Relaxed structures: amorphous La54Y36Sr10 oxynitride with 20% N

A learned potential made each cell by melting and quenching, and DFT then relaxed it at 0 K.

A cell of the glass, with its volume free (La24N12O46Sr4Y16), relaxed in r2SCAN+rVV10:
102
Lattice="12.0885 0 0 0 12.0885 0 0 0 12.0885" pbc="T T T"
O 11.734 8.958 0.027
Sr 1.557 3.635 0.111
La 1.162 10.605 0.325
La 10.647 1.351 0.404
N 5.661 1.789 0.623
O 6.406 8.14 0.566
La 10.911 6.852 0.819
O 1.326 1.267 0.956
N 0.96 5.866 0.995
O 9.175 5.28 1.149
Y 7.801 10.003 1.164
O 9.555 11.398 1.525
La 7.671 3.217 1.554
La 4.462 9.219 1.606
O 9.095 8.419 1.747
Y 7.569 6.658 1.843
N 3.604 11.576 1.836
La 4.222 5.292 1.96
O 10.036 2.451 2.324
O 0.788 10.615 2.728
O 6.429 4.978 2.774
N 3.957 7.346 2.83
O 6.395 10.356 2.782
Sr 1.426 7.716 2.949
Y 1.872 0.564 2.976
La 5.44 0.557 2.966
La 11.517 4.118 3.175
O 11.369 6.653 3.332
La 10.641 10.368 3.276
O 7.098 2.28 3.763
O 3.135 4.721 3.872
O 0.692 2.262 4.134
O 7.77 6.984 4.122
O 3.627 1.246 4.185
La 9.224 1.648 4.404
N 9.745 4.197 4.622
Y 7.315 4.789 4.718
La 7.083 9.213 4.907
Y 3.797 6.558 5.015
La 10.004 6.946 5.041
O 10.765 11.965 4.98
O 9.651 9.246 5.108
O 7.87 11.533 5.253
O 2.021 7.887 5.35
La 3.588 3.19 5.511
O 5.487 5.066 5.901
O 5.049 8.261 5.858
La 3.14 9.83 6.243
La 0.442 1.367 6.284
Y 6.79 0.638 6.646
O 5.332 2.251 6.844
O 8.423 2.318 6.751
Y 9.944 4.22 6.84
O 2.874 5.514 6.836
O 8.128 5.632 6.757
Y 9.637 10.826 6.756
O 1.82 11.688 6.965
O 7.634 8.736 7.241
N 11.15 6.131 7.288
O 5.307 11.168 7.335
Y 1.277 6.936 7.383
O 2.342 2.56 7.537
La 6.056 6.919 7.516
O 11.106 0.173 7.758
O 11.455 2.916 7.903
La 6.738 3.773 7.973
N 2.138 8.956 8.106
O 8.147 11.964 8.22
Sr 4.004 0.902 8.439
La 9.434 7.287 8.495
N 10.313 9.522 8.648
La 0.452 10.559 8.622
Y 3 4.413 8.716
La 9.648 1.655 8.99
O 9.125 3.979 8.979
La 6.809 10.171 8.976
O 5.107 5.005 9.199
Y 11.571 4.767 9.448
O 5.397 8.263 9.352
N 1.444 5.73 9.481
Sr 0.957 1.58 9.589
O 6.142 2.244 9.626
O 7.557 6.426 9.673
La 3.602 9.664 9.869
O 2.141 11.565 10.216
O 5.126 11.555 10.374
O 3.09 2.685 10.471
O 10.337 6.222 10.585
O 11.394 11.818 10.765
O 11.732 3.041 10.894
Y 5.777 6.701 10.946
La 10.051 10.009 10.888
Y 8.618 4.796 10.981
Y 6.949 0.828 11.095
Y 5.136 3.594 11.109
O 7.812 10.76 11.168
Y 2.019 6.82 11.408
N 8.718 2.189 11.483
O 3.777 5.511 11.652
La 3.62 0.618 11.926
N 2.809 8.939 11.917
N 6.622 4.963 12.073

A cell of the glass, with its volume free (La23N11O46Sr4Y16), relaxed in r2SCAN+rVV10:
100
Lattice="12.0702 0 0 0 12.0702 0 0 0 12.0702" pbc="T T T"
O 2.637 4.923 0.064
N 6.282 3.973 0.197
O 9.163 1.426 0.303
La 1.594 0.156 0.383
Y 2.478 7.046 0.465
O 9.56 4.551 0.609
O 5.927 0.203 0.663
N 8.458 10.053 0.729
O 11.333 11.297 0.664
O 10.597 7.886 0.985
O 3.379 1.742 1.104
N 2.405 10.094 1.19
Sr 10.902 2.699 1.41
Y 7.771 4.363 1.922
Y 5.444 6.665 1.912
La 9.329 11.926 2.093
La 2.637 3.664 2.188
La 11.166 5.882 2.183
O 1.215 7.013 2.265
La 0.376 9.313 2.273
O 7.595 6.454 2.499
O 0.377 4.028 2.638
La 8.831 8.643 2.627
La 5.731 1.224 2.655
N 4.05 5.323 3.008
La 3.819 10.179 3.102
O 10.878 1.245 3.422
O 6.545 3.227 3.433
O 4.766 8.073 3.413
O 10.52 10.228 3.392
O 9.453 4.235 3.605
O 4.039 0.27 3.869
N 7.67 0.421 3.923
O 10.676 7.079 4.029
O 1.965 9.237 4.13
La 2.732 6.904 4.303
O 2.192 2.934 4.569
La 11.96 2.93 4.707
Y 8.668 6.21 4.717
Y 5.1 4.381 4.844
La 8.273 2.592 5.021
N 7.927 8.525 4.981
La 10.963 11.753 5.274
Y 5.846 7.951 5.446
Y 7.283 10.887 5.402
Y 3.008 1.086 5.526
O 7.097 4.993 5.48
O 5.16 9.972 5.639
N 4.389 6.185 6.014
Y 11.53 6.778 6.031
N 1.04 0.069 6.166
O 12.028 4.669 6.234
O 10.187 1.9 6.325
O 4.336 2.853 6.28
O 1.649 7.042 6.549
Sr 1.671 9.638 6.509
O 9.191 10.908 6.619
N 9.432 6.289 6.85
Sr 2.32 4.383 6.919
O 6.603 11.897 7.294
O 7.484 2.778 7.404
O 11.464 8.547 7.419
La 9.072 8.612 7.495
O 3.748 0.164 7.558
La 7.394 5.225 7.796
O 6.171 8.218 7.784
Y 5.079 10.366 7.901
Y 4.133 6.986 8.037
La 8.678 0.609 8.113
La 5.359 1.856 8.075
La 10.712 3.792 8.094
O 1.005 2.806 8.36
O 3.187 9.035 8.447
La 1.574 0.541 8.559
La 0.925 7.286 9
O 2.687 5.695 9.099
O 5.732 5.998 9.335
O 9.991 2.042 9.455
O 8.827 4.617 9.472
O 11.852 5.344 9.705
O 8.702 8.061 9.919
O 4.007 3.053 9.953
O 6.642 1.226 10.098
N 5.688 10.019 10.145
O 9.17 11.342 10.071
O 0.333 11.524 10.082
Y 6.494 7.987 10.208
La 1.52 3.8 10.39
O 3.146 0.077 10.708
Y 10.795 0.664 10.893
La 8.062 2.969 10.923
Sr 9.878 6.121 10.889
La 3.449 9.747 10.923
Y 4.706 5 10.992
O 1.463 8.111 11.001
Y 7.18 11.309 11.243
Y 4.668 1.509 11.428
La 10.189 9.552 11.356
O 0.337 2.117 11.693
N 4.686 7.294 11.915

A cell of the glass, with its volume free (La24N12O47Sr5Y16), relaxed in r2SCAN+rVV10:
104
Lattice="12.2071 0 0 0 12.2071 0 0 0 12.2071" pbc="T T T"
Y 6.351 6.084 0.261
O 1.487 8.46 0.443
O 11.773 0.205 0.62
Y 6.046 2.227 0.583
O 2.154 5.286 0.724
O 7.708 7.894 0.744
O 4.959 4.181 0.76
O 11.161 5.227 0.791
O 10.515 8.377 0.763
La 9.665 1.317 1.037
N 5.31 0.041 1.054
N 8.654 11.402 1.211
N 4.792 7.415 1.427
O 2.452 10.997 1.515
O 7.671 5.235 1.87
La 9.612 6.479 2.049
O 7.535 2.114 2.132
Y 0.634 5.241 2.311
La 3.822 5.622 2.425
Y 9.893 9.845 2.397
Y 1.725 9.095 2.634
La 0.518 0.25 2.84
Sr 6.576 8.274 2.939
Y 4.019 11.667 3.002
N 12.02 10.15 3.098
La 7.111 0.039 3.207
O 10.709 1.657 3.196
O 1.889 6.918 3.285
O 2.515 0.949 3.673
O 11.262 5.747 3.745
O 9.168 8.067 3.712
La 7.233 3.677 3.781
O 5.723 10.381 3.77
N 1.471 4.047 4.071
O 8.861 10.903 4.083
O 5.137 1.135 4.193
O 4.946 4.542 4.282
O 2.736 10.147 4.4
Y 3.466 2.738 4.462
La 11.38 3.413 4.756
O 9.126 4.462 4.998
La 9.796 0.487 5.225
O 0.066 0.145 5.309
N 7.804 1.758 5.285
O 6.374 7.664 5.297
Y 12.11 10.02 5.428
La 1.404 6.076 5.463
La 9.954 6.571 5.551
La 8.241 9.419 5.754
La 4.699 9.459 5.947
O 12.037 7.875 5.99
Sr 2.448 12.138 5.984
Y 5.25 5.914 6.143
O 3.568 2.056 6.482
La 5.919 0.839 6.591
O 11.733 5.144 6.641
O 10.321 10.712 6.594
O 10.617 2.342 6.771
Y 8.428 3.316 6.897
O 3.085 5.154 7.007
N 6.981 10.747 7.042
N 6.787 4.943 7.285
O 0.964 10.474 7.329
O 9.313 7.934 7.487
N 4.141 11.133 7.58
N 4.579 7.754 7.688
La 11.916 0.25 7.831
Y 2.771 3.213 8.138
O 7.136 2.019 8.231
Sr 7.097 7.257 8.445
La 11.601 7.901 8.391
O 0.891 2.134 8.58
La 11.509 3.983 8.593
Sr 9.125 10.512 8.792
Y 3.24 6.421 8.878
O 9.255 3.635 9.009
La 2.535 10.075 8.965
Y 5.888 10.553 9.002
O 10.366 0.259 9.374
La 6.42 4.016 9.456
O 1.646 7.79 9.476
O 4.274 3.294 9.616
Y 8.568 1.471 9.84
O 1.739 4.671 9.787
O 10.876 6.105 9.855
O 7.423 9.11 10.04
O 10.859 9.266 10.079
O 7.295 11.861 10.173
N 1.457 11.493 10.584
O 7.643 5.955 10.65
O 4.421 6.155 10.768
O 4.429 10.275 10.828
La 0.535 1.437 11.019
La 9.14 7.918 11.11
O 10.594 2.445 11.256
La 9.433 4.399 11.317
N 7.594 2.797 11.361
Y 3.238 4.049 11.447
Sr 0.532 6.424 11.4
O 2.664 1.924 11.891
La 3.627 8.188 11.851
La 12.174 10.197 11.909
Y 3.368 11.979 11.965
La 6.868 10.661 12.132

A cell of the glass, with its volume free (La24N11O46Sr4Y15), relaxed in r2SCAN+rVV10:
100
Lattice="12.0412 0 0 0 12.0412 0 0 0 12.0412" pbc="T T T"
Y 6.609 5.462 0.062
Y 10.692 5.565 0.077
La 0.746 8.262 0.237
Y 9.972 10.882 0.665
O 8.538 0.53 0.837
N 2.433 2.081 0.97
O 10.472 3.504 1.022
O 4.674 4.744 1.039
N 5.314 0.906 1.085
O 2.8 10.059 1.251
O 2.805 7.134 1.441
La 7.811 8.226 1.418
O 11.929 11.57 1.445
O 5.525 8.618 1.59
La 0.248 1.85 1.718
La 2.23 4.897 1.717
N 11.192 6.996 1.65
N 7.115 6.188 2.155
O 9.32 9.789 2.435
Y 7.18 1.195 2.546
Y 3.836 1.671 2.871
La 4.892 6.592 2.869
Y 4.605 10.154 2.884
Y 1.372 10.855 2.949
O 0.751 3.702 3.177
La 10.56 4.396 3.286
O 6.355 11.28 3.376
O 8.39 3.798 3.603
La 10.764 8.247 3.595
N 3.353 11.761 3.836
O 0.594 0.645 3.974
O 5.767 2.232 3.979
O 3.208 5.201 4.113
O 8.439 0.661 4.288
Y 7.819 5.95 4.307
N 0.817 9.178 4.33
Y 8.128 10.373 4.341
O 7.656 8.195 4.351
O 4.481 8.606 4.509
O 10.033 6.3 4.602
O 3.216 2.313 5.06
O 5.794 6.019 5.132
Sr 10.615 0.529 5.196
La 2.34 7.606 5.231
Y 4.742 4.008 5.405
La 5.456 0.212 5.55
O 9.946 10.209 5.485
Y 2.074 0.53 5.622
La 8.097 2.786 5.577
La 1.386 3.901 5.557
N 10.832 3.46 5.744
Y 6.068 8.226 6.015
O 0.784 6.107 6.162
O 6.802 10.392 6.248
O 8.143 4.966 6.591
La 10.51 5.61 6.743
La 11.813 9.556 6.697
O 5.77 2.282 6.851
O 3.672 11.861 7.032
O 8.926 1.326 7.15
O 1.381 2.031 7.179
O 3.608 4.359 7.185
O 1.915 8.59 7.355
Sr 8.826 11.124 7.772
N 11.428 11.599 7.768
La 11.015 2.288 7.937
O 11.128 7.758 8.046
O 4.996 8.109 7.968
La 3.561 2.116 8.151
O 8.114 7.819 8.384
La 3.362 9.968 8.63
La 7.109 2.145 8.826
O 0.116 4.464 8.769
La 1.008 6.754 8.808
La 8.045 5.397 9.001
O 9.252 3.479 9.2
Sr 4.341 5.638 9.185
La 6.479 8.695 9.699
O 8.131 0.375 9.837
O 2.221 11.682 9.828
Y 0.074 11.631 9.87
O 5.203 1.277 9.974
O 3.091 3.565 9.981
La 9.916 8.332 10.048
N 6.37 4.195 10.175
O 2.439 7.891 10.39
O 11.651 1.662 10.516
Y 1.008 3.402 10.457
O 11.632 6.982 10.707
N 4.769 10.139 10.699
O 5.575 7.061 11.025
N 11.285 9.924 11.074
Sr 9.421 2.21 11.322
O 8.656 6.327 11.252
La 6.618 11.691 11.433
O 8.167 9.623 11.48
La 4.597 2.833 11.675
La 3.2 11.867 11.876
O 0.78 4.796 11.986
Y 3.999 8.36 11.982

A cell of the glass, with its volume free (La24N12O47Sr5Y16), relaxed in r2SCAN+rVV10:
104
Lattice="12.169 0 0 0 12.169 0 0 0 12.169" pbc="T T T"
N 8.577 1.418 0.093
O 6.7 10.829 0.397
O 2.009 7.832 0.761
O 1.67 4.826 1.123
O 8.123 4.337 1.218
Sr 4.605 12.066 1.244
O 11.948 2.424 1.299
O 10.948 4.872 1.306
O 5.295 2.473 1.367
La 7.331 8.643 1.522
La 3.056 2.966 1.64
Y 9.636 2.678 1.769
La 11.92 7.325 1.848
La 12.157 0.162 1.924
Sr 5.951 4.969 1.945
O 9.366 7.264 1.924
Y 8.005 12.149 1.931
O 2.454 0.799 1.973
N 5.216 7.562 2.081
La 3.368 8.942 2.246
O 12.023 9.655 2.186
O 10.065 0.536 2.682
Y 0.225 4.114 2.899
O 8.488 10.21 2.991
O 6.146 12.102 3.048
O 8.063 2.136 3.213
Y 9.251 5.674 3.35
O 3.499 10.769 3.685
O 1.888 2.96 3.83
O 10.375 3.733 3.918
O 4.439 4.617 3.931
N 12.075 6.101 3.9
Sr 5.866 2.053 3.97
O 7.128 5.802 4.027
Y 2.442 0.467 4.171
La 10.784 10.36 4.186
Y 5.111 6.867 4.316
O 3.018 7.869 4.288
N 0.336 12.069 4.294
Sr 7.112 10.904 4.895
La 9.236 1.936 5.143
Y 1.156 7.284 5.348
O 5.729 8.907 5.312
Y 3.127 3.804 5.41
O 3.848 1.71 5.46
O 9.434 6.241 5.484
La 3.581 9.767 5.758
O 10.015 12.008 5.842
Y 11.294 4.9 5.852
O 7.078 1.047 5.999
N 11.693 8.788 5.998
Y 7.482 5.58 6.231
O 1.569 5.292 6.421
O 2.324 11.586 6.525
La 0.073 0.691 6.563
O 5.358 6.383 6.561
O 8.349 3.722 6.817
N 11.603 2.943 6.914
O 8.391 9.631 6.891
Y 9.86 7.82 7.054
O 2.43 8.244 7.144
La 6.396 8.713 7.512
La 3.899 0.794 7.587
O 11.027 5.891 7.797
La 0.515 9.788 7.825
Y 9.314 11.486 7.835
La 6.922 2.234 7.964
N 3.666 3.596 7.958
La 3.483 6.173 7.953
O 7.858 6.897 7.974
La 1.197 3.525 8.393
N 5.119 10.706 8.377
O 11.398 11.66 8.464
O 1.887 1.267 8.598
N 8.839 1.413 8.742
La 9.935 3.658 8.812
O 10.692 8.655 8.926
La 12.144 6.826 9.645
N 4.46 7.296 9.826
O 1.381 8.83 9.795
La 3.611 9.491 9.845
O 8.752 11.066 10
N 5.638 1.706 10.144
O 1.887 5.278 10.067
La 6.632 6.284 10.09
Y 4.036 3.225 10.201
O 11.71 2.266 10.279
O 7.967 4.293 10.281
La 6.571 11.691 10.398
O 11.04 4.953 10.522
La 1.328 0.601 10.702
Y 10.018 0.741 10.674
La 9.62 9.186 10.917
O 2.297 2.597 11.44
N 7.895 7.707 11.418
O 5.081 4.696 11.545
O 2.902 10.962 11.571
O 11.252 7.654 11.666
O 11.615 11.656 11.659
Y 6.964 2.879 11.781
Y 0.258 3.829 11.816
La 3.202 6.261 11.788
La 9.383 5.784 12.017
Sr 0.77 9.634 11.966

A cell of the glass, with its volume free (La23N11O46Sr4Y16), relaxed in r2SCAN+rVV10:
100
Lattice="11.9602 0 0 0 11.9602 0 0 0 11.9602" pbc="T T T"
O 11.052 1.529 0.151
La 6.763 5.932 0.308
O 5.244 8.032 0.301
Y 6.609 0.602 0.384
O 7.711 10.532 0.366
O 5.018 10.971 0.375
Y 3.574 3.643 0.571
O 10.94 4.785 1.032
Y 0.359 6.519 1.114
La 9.255 8.613 1.12
N 8.097 4.127 1.244
La 11.811 11.625 1.457
La 3.295 0.21 1.813
La 3.655 6.802 1.838
Sr 0.443 3.104 1.867
O 5.011 4.542 2.117
O 1.943 5.128 2.137
Y 5.875 9.561 2.099
N 7.784 7.046 2.164
O 2.798 2.381 2.262
O 7.225 1.061 2.481
O 10.855 7.228 2.477
O 10.26 10.323 2.526
Y 9.375 5.459 2.638
Y 6.837 3.278 2.837
O 1.821 7.957 2.852
N 1.492 11.315 3.077
O 4.839 8.055 3.353
N 4.526 10.943 3.388
O 11.01 1.346 3.458
O 7.379 10.144 3.61
La 9.079 11.687 3.698
La 3.691 3.613 4.131
Sr 11.176 8.85 4.228
La 2.857 9.536 4.233
N 8.314 4.153 4.278
Sr 1.035 6.109 4.274
La 6.803 6.964 4.343
O 5.581 2.282 4.588
La 6.077 11.957 4.577
Y 0.825 0.625 4.803
Y 10.051 2.819 4.912
O 5.461 5.125 5.134
O 9.102 7.545 5.078
N 11.429 4.454 5.178
N 2.4 2.017 5.622
O 2.611 5.042 5.647
O 9.983 10.556 5.594
O 0.072 7.455 6.051
O 1.463 10.997 6.221
La 6.861 3.496 6.296
Y 10.164 6.113 6.28
O 3.643 8.582 6.415
O 11.346 1.761 6.493
Y 8.48 9.169 6.598
O 6.606 10.719 6.592
O 8.462 1.626 6.718
O 6.668 7.788 6.716
La 1.058 3.65 6.775
La 4.24 6.108 6.907
La 3.493 0.678 6.974
O 8.947 4.525 7.399
La 11.135 11.291 7.541
La 1.579 8.404 7.576
Y 5.301 9.236 7.661
O 5.587 1.663 7.867
O 9.468 7.509 7.917
Y 9.945 2.634 8.108
O 5.809 4.76 8.058
Y 7.251 0.177 8.217
N 2.487 6.463 8.608
N 9.033 10.477 8.678
La 7.555 6.305 8.769
O 2.553 1.068 8.937
O 11.772 3.607 8.926
O 0.045 9.539 8.967
O 10.817 0.923 9.223
O 5.632 7.77 9.266
O 5.752 10.76 9.28
Y 10.043 8.525 9.741
O 3.079 9.388 9.658
La 5.847 3.152 9.841
Sr 0.838 5.415 10.134
La 0.781 1.761 10.349
Y 3.824 7.088 10.32
N 7.684 1.399 10.443
O 7.658 4.565 10.358
La 3.825 11.54 10.358
Y 6.53 9.226 10.832
La 9.489 11.746 10.764
N 8.206 7.758 10.888
La 1.116 9.254 11.042
O 11.512 7.356 11.124
O 4.594 5.11 11.177
O 1.613 3.513 11.533
La 9.369 3.475 11.602
O 10.884 10.06 11.687
O 1.786 11.601 11.749
O 4.75 1.865 11.755
O 2.224 7.218 11.871
